Relaxed structures: C2/m ZnV2O6(001) on P3221 SiO2(01-11)

2 cells of ZnV2O6(001) on 1 of SiO2(01-11), with [110] along [2-1-10]; the film is strained by +4.7% and −1.0% in the plane and −2.2% along its normal. The learned potential PET-MAD placed the film on the substrate, for up to three pairs of terminations. DFT then relaxed up to 6 Å on each side of the interface, with the rest of the substrate held and the rest of the film rigid, and the same atoms of each slab alone.

The strained slab of C2/m ZnV2O6(001) alone (48 O, 16 V and 8 Zn atoms), relaxed in r2SCAN+rVV10:
72
Lattice="4.874 0 0 2.437 6.8404 0 0 0 38.4" pbc="T T F"
O 3.643 0.457 7.69
O 2.424 3.877 7.69
V 2.796 2.209 8.269
V 6.451 5.629 8.269
O 1.338 1.625 8.748
O 4.994 5.045 8.748
O 3.674 2.486 9.649
O 2.456 5.906 9.649
Zn 0.479 1.005 10.357
Zn 4.135 4.425 10.357
O 2.196 0.021 11.019
O 5.851 3.441 11.019
O 4.477 0.911 12.059
O 3.258 4.331 12.059
V 2.942 0.285 12.462
V 1.724 3.706 12.462
O 2.106 1.921 12.913
O 5.761 5.342 12.914
O 5.12 3.177 13.753
O 3.902 6.597 13.753
V 0.618 1.361 14.193
V 4.274 4.781 14.193
O 3.966 0.702 14.593
O 2.748 4.122 14.593
O 1.331 1.686 15.656
O 4.987 5.106 15.656
Zn 3.06 0.384 16.276
Zn 1.841 3.804 16.276
O 3.577 2.479 16.893
O 2.358 5.899 16.893
O 2.159 0.048 17.957
O 5.814 3.468 17.957
V 4.29 2.807 18.357
V 3.071 6.228 18.357
O 4.664 0.994 18.796
O 3.445 4.414 18.796
O 2.779 2.238 19.615
O 6.434 5.659 19.615
V 3.151 0.422 20.055
V 1.932 3.842 20.055
O 5.281 3.184 20.455
O 4.062 6.604 20.455
O 3.864 0.747 21.518
O 2.646 4.167 21.518
Zn 4.374 2.865 22.138
Zn 3.155 6.285 22.138
O 1.236 1.54 22.755
O 4.891 4.96 22.755
O 3.473 2.529 23.819
O 2.255 5.949 23.819
V 1.949 1.869 24.219
V 5.604 5.289 24.219
O 2.323 0.055 24.658
O 5.978 3.475 24.658
O 5.312 1.3 25.476
O 4.093 4.72 25.476
V 4.486 2.928 25.933
V 3.268 6.348 25.933
O 2.944 2.312 26.338
O 6.599 5.732 26.338
O 5.222 3.186 27.377
O 4.003 6.606 27.377
Zn 2.085 2.237 28.053
Zn 5.74 5.657 28.053
O 3.739 0.745 28.763
O 2.52 4.166 28.763
O 1.205 1.602 29.646
O 4.86 5.022 29.646
V 4.626 1.027 30.141
V 3.407 4.447 30.141
O 3.792 2.774 30.722
O 2.573 6.194 30.722
